Relaxed surfaces of Sc4Sb3S (Cmmm)

Miller indices refer to the conventional cell with roughly a = 8.1 Å, b = 11.5 Å, c = 4.0 Å. A slab's termination, or an adsorbate's site, needn't be the most stable one. Unless it was free, the lattice is the bulk crystal's, which may come from another functional.

A (201) slab (4 S, 12 Sb and 16 Sc atoms), relaxed in r2SCAN:
32
Lattice="8.1041 0 0 0.0065 8.1041 0 0 0 23.6493" pbc="T T F"
Sb 7.098 3.011 7.238
Sb 3.017 7.095 7.238
Sb 7.095 7.09 7.415
Sc 4.998 1.055 7.676
S 3.008 3.006 7.682
Sc 1.059 4.997 7.676
Sc 5.012 5.008 7.69
Sc 1.035 1.034 7.847
Sc 2.977 2.975 10.298
Sc 7.151 2.968 10.284
Sc 2.973 7.149 10.284
S 1.003 1.002 10.425
Sc 7.155 7.15 10.432
Sb 5.063 1.005 10.47
Sb 1.009 5.062 10.47
Sb 5.07 5.066 10.462
Sc 0.955 0.954 13.217
Sb 3.04 3.038 13.188
Sb 7.102 3.042 13.18
Sb 3.047 7.099 13.18
S 7.108 7.102 13.224
Sc 5.137 0.956 13.365
Sc 0.96 5.136 13.365
Sc 5.134 5.13 13.351
Sc 7.076 7.07 15.802
Sc 3.099 3.096 15.959
Sc 7.052 3.107 15.973
S 5.102 5.098 15.968
Sc 3.113 7.049 15.973
Sb 1.015 1.014 16.234
Sb 5.094 1.009 16.411
Sb 1.013 5.093 16.411

A (201) slab with S4Sc4 beyond the crystal's formula (12 S, 24 Sb and 36 Sc atoms), relaxed in r2SCAN:
72
Lattice="8.1041 0 0 -0.0129 16.2082 0 0 0 34.9645" pbc="T T F"
S 2.734 0.485 9.004
Sc 4.547 0.332 10.504
S 6.845 1.189 10.536
Sc 1.195 0.881 10.773
Sb 1.073 3.079 12.863
Sb 5.061 7.08 12.894
Sb 1.033 11.111 12.881
Sb 5.019 15.072 12.96
Sb 1.028 15.166 13.009
Sc 6.919 1.151 13.109
Sb 1.04 7.075 13.081
S 5.038 3.116 13.35
Sc 7.037 5.039 13.322
Sc 7.044 13.026 13.34
Sc 3.166 1.126 13.384
Sc 7.049 9.138 13.355
Sc 3.11 9.154 13.359
S 5.049 11.142 13.382
Sc 3.111 5.056 13.524
Sc 3.067 13.026 13.551
Sc 1.074 3.071 15.926
Sc 1.083 11.185 15.933
Sb 7.119 0.974 16.003
Sc 5.044 3.076 15.966
Sc 5.017 7.016 15.957
Sc 5.031 11.173 16.034
Sc 4.999 15.114 15.961
S 3.05 5.058 16.091
Sb 7.115 5.055 16.116
Sc 1.097 7.01 16.098
Sb 7.113 9.088 16.125
S 3.042 13.146 16.106
Sb 7.108 13.161 16.12
Sc 1.09 15.127 16.06
Sb 3.054 0.998 16.158
Sb 3.052 9.098 16.151
Sb 1.044 3.004 18.813
Sb 5.087 3.014 18.84
Sb 5.085 7.047 18.849
Sb 1.042 11.105 18.807
Sb 5.08 15.15 18.845
Sc 7.17 0.93 18.931
Sc 3 5.093 18.867
S 1.046 7.044 18.874
Sc 2.993 13.184 18.904
S 1.041 15.165 18.858
Sc 3.013 0.917 19.031
Sc 7.183 5.087 19.007
Sc 3.022 9.032 19.038
Sc 7.156 9.027 18.999
Sb 5.081 11.128 18.962
Sc 7.188 13.196 19.004
Sc 0.985 7.046 21.44
Sc 1.016 15.285 21.413
S 7.151 0.961 21.583
Sc 0.986 2.948 21.605
Sc 5.151 2.964 21.609
Sc 5.163 7.064 21.643
S 7.162 8.987 21.615
Sc 0.93 10.977 21.581
Sc 5.143 15.285 21.625
Sb 3.056 5.027 21.884
Sc 5.281 10.951 21.855
Sb 3.055 13.145 21.955
Sb 7.168 13.239 22.004
Sb 3.063 0.991 22.084
Sb 7.139 5.022 22.071
Sb 3.023 9.023 22.102
Sc 2.901 11.222 24.191
S 5.355 10.914 24.429
Sc 7.653 11.771 24.46
S 1.362 11.618 25.96

A (201) slab with S2 beyond the crystal's formula (10 S, 24 Sb and 32 Sc atoms), relaxed in r2SCAN:
66
Lattice="8.1041 0 0 -0.0129 16.2082 0 0 0 29.2318" pbc="T T F"
S 7.129 14.831 8.569
Sb 3.052 1.003 9.996
Sb 7.071 5.042 10.041
Sb 3.066 9.024 10.07
Sb 7.094 12.844 10.124
Sb 3.035 5.075 10.226
Sb 3.105 13.123 10.163
Sc 0.94 15.142 10.254
Sc 5.269 15.293 10.256
S 7.015 1.258 10.545
Sc 0.962 2.991 10.462
Sc 0.918 7.119 10.51
Sc 5.159 7.121 10.521
S 7.077 9.067 10.544
Sc 1.079 10.981 10.5
Sc 5.065 3.027 10.638
Sc 5.035 10.984 10.69
Sc 3.087 1.039 13.023
Sc 7.043 1.064 13.072
Sc 7.031 5.005 13.095
Sc 7.024 13.102 13.065
Sb 1.012 15.171 13.123
Sb 5.059 15.184 13.127
S 5.051 3.052 13.22
Sc 3.107 4.999 13.232
Sc 3.101 9.167 13.176
Sc 7.045 9.163 13.174
Sc 3.102 13.094 13.214
Sb 1.025 3.039 13.258
Sb 1.025 7.073 13.283
Sb 5.066 7.081 13.318
Sb 1.022 11.135 13.283
S 5.046 11.116 13.27
Sb 3.067 0.987 15.913
Sb 7.108 0.995 15.949
Sb 7.099 13.141 15.948
Sc 5.026 3.07 16
S 3.082 5.017 16.012
Sb 7.109 5.029 15.974
Sc 5.019 11.183 16.018
S 3.075 13.16 15.961
Sc 1.103 3.064 16.137
Sb 3.062 9.093 16.105
Sb 7.109 9.106 16.109
Sc 1.076 15.114 16.057
Sc 5.02 15.11 16.055
Sc 1.091 7.005 16.16
Sc 5.046 7.029 16.209
Sc 1.097 11.175 16.166
Sc 3.086 13.292 18.542
Sc 3.068 5.042 18.593
Sc 2.975 0.947 18.711
Sc 7.215 0.949 18.722
S 1.119 6.81 18.687
Sc 7.041 13.296 18.732
S 1.044 15.209 18.688
Sc 7.172 5.077 18.769
Sb 5.098 2.993 19.006
Sc 2.851 8.984 18.976
Sc 7.181 9.135 18.978
Sb 5.016 11.153 19.068
Sb 1.026 11.432 19.108
Sb 1.063 3.026 19.191
Sb 5.081 7.065 19.236
Sb 5.054 15.253 19.162
S 0.992 9.446 20.663

A (201) slab with H added as an adsorbate (1 H, 3 S, 9 Sb and 12 Sc atoms), relaxed in RPBE with the first 15 atoms held:
25
Lattice="8.1917 0 0 0.0155 8.1917 0 0 0 20.8585" pbc="T T F"
Sb 7.175 3.041 6.014
Sb 3.055 7.169 6.014
Sb 7.18 7.166 6.125
Sc 5.041 1.071 6.378
Sc 1.081 5.039 6.378
Sc 5.065 5.056 6.397
S 3.04 3.034 6.454
Sc 1.059 1.057 6.602
Sc 3.017 3.011 9.148
S 1.022 1.02 9.179
Sb 5.118 1.02 9.179
Sc 7.239 2.998 9.179
Sb 1.029 5.116 9.179
Sb 5.125 5.116 9.179
Sc 3.012 7.233 9.179
Sc 7.204 7.205 9.153
Sc 0.944 1.101 11.738
S 7.367 7.203 11.717
Sc 1.004 4.962 11.975
Sc 5.231 0.628 12.117
Sc 5.219 5.472 12.078
Sb 2.825 7.169 12.142
Sb 3.179 3.021 12.221
Sb 7.033 3.047 12.309
H 5.261 7.13 13.271

A (201) slab with H added as an adsorbate (1 H, 3 S, 9 Sb and 12 Sc atoms), relaxed in RPBE with the first 15 atoms held:
25
Lattice="8.1917 0 0 0.0155 8.1917 0 0 0 20.8585" pbc="T T F"
Sb 7.175 3.041 6.014
Sb 3.055 7.169 6.014
Sb 7.18 7.166 6.125
Sc 5.041 1.071 6.378
Sc 1.081 5.039 6.378
Sc 5.065 5.056 6.397
S 3.04 3.034 6.454
Sc 1.059 1.057 6.602
Sc 3.017 3.011 9.148
S 1.022 1.02 9.179
Sb 5.118 1.02 9.179
Sc 7.239 2.998 9.179
Sb 1.029 5.116 9.179
Sb 5.125 5.116 9.179
Sc 3.012 7.233 9.179
Sc 7.202 7.189 9.213
Sc 0.965 0.963 11.756
S 7.255 7.242 11.85
Sc 5.195 0.97 11.996
Sc 0.98 5.193 11.996
Sb 3.043 3.037 12.212
Sc 5.186 5.176 12.184
Sb 7.215 3.037 12.281
Sb 3.05 7.209 12.281
H 5.498 5.488 13.969

A (201) slab with OH added as an adsorbate (1 H, 1 O, 3 S, 9 Sb and 12 Sc atoms), relaxed in RPBE with the first 15 atoms held:
26
Lattice="8.1917 0 0 0.0155 8.1917 0 0 0 20.8585" pbc="T T F"
Sb 7.175 3.041 6.014
Sb 3.055 7.169 6.014
Sb 7.18 7.166 6.125
Sc 5.041 1.071 6.378
Sc 1.081 5.039 6.378
Sc 5.065 5.056 6.397
S 3.04 3.034 6.454
Sc 1.059 1.057 6.602
Sc 3.017 3.011 9.148
S 1.022 1.02 9.179
Sb 5.118 1.02 9.179
Sc 7.239 2.998 9.179
Sb 1.029 5.116 9.179
Sb 5.125 5.116 9.179
Sc 3.012 7.233 9.179
Sc 7.194 7.181 9.208
Sc 0.976 0.977 11.75
S 7.25 7.236 11.865
Sc 5.185 0.986 11.982
Sc 0.993 5.184 11.982
Sb 3.057 3.052 12.211
Sb 7.226 3.031 12.256
Sb 3.042 7.223 12.255
Sc 5.233 5.227 12.407
O 5.358 5.389 14.269
H 5.003 5.399 15.165

A (201) slab (3 S, 9 Sb and 12 Sc atoms), relaxed in RPBE with the first 15 atoms held:
24
Lattice="8.1917 0 0 0.0155 8.1917 0 0 0 20.8585" pbc="T T F"
Sb 7.175 3.041 6.014
Sb 3.055 7.169 6.014
Sb 7.18 7.166 6.125
Sc 5.041 1.071 6.378
Sc 1.081 5.039 6.378
Sc 5.065 5.056 6.397
S 3.04 3.034 6.454
Sc 1.059 1.057 6.602
Sc 3.017 3.011 9.148
S 1.022 1.02 9.179
Sb 5.118 1.02 9.179
Sc 7.239 2.998 9.179
Sb 1.029 5.116 9.179
Sb 5.125 5.116 9.179
Sc 3.012 7.233 9.179
Sc 7.233 7.22 9.208
Sc 0.984 0.986 11.753
S 7.217 7.203 11.899
Sc 5.193 0.973 11.98
Sc 0.98 5.192 11.98
Sc 5.183 5.176 11.961
Sb 3.071 3.067 12.233
Sb 7.195 3.065 12.341
Sb 3.076 7.192 12.34

A (201) slab (4 S, 12 Sb and 16 Sc atoms), relaxed in r2SCAN+rVV10:
32
Lattice="8.0753 0 0 0.0058 8.0753 0 0 0 23.6236" pbc="T T F"
Sb 7.069 2.997 7.235
Sb 3.002 7.067 7.235
Sb 7.065 7.06 7.42
Sc 4.975 1.049 7.673
S 2.995 2.993 7.677
Sc 1.053 4.975 7.673
Sc 4.986 4.983 7.685
Sc 1.03 1.029 7.844
Sc 2.961 2.958 10.292
Sc 7.123 2.953 10.275
Sc 2.958 7.121 10.275
S 0.997 0.997 10.42
Sc 7.128 7.123 10.431
Sb 5.042 0.999 10.463
Sb 1.002 5.041 10.463
Sb 5.048 5.044 10.453
Sc 0.953 0.952 13.193
Sb 3.033 3.031 13.171
Sb 7.079 3.034 13.16
Sb 3.039 7.077 13.16
S 7.084 7.079 13.204
Sc 5.123 0.954 13.348
Sc 0.958 5.122 13.348
Sc 5.12 5.117 13.332
Sc 7.051 7.046 15.78
Sc 3.095 3.093 15.939
S 5.086 5.082 15.947
Sc 7.028 3.101 15.951
Sc 3.106 7.026 15.951
Sb 1.016 1.015 16.204
Sb 5.079 1.008 16.389
Sb 1.012 5.078 16.389
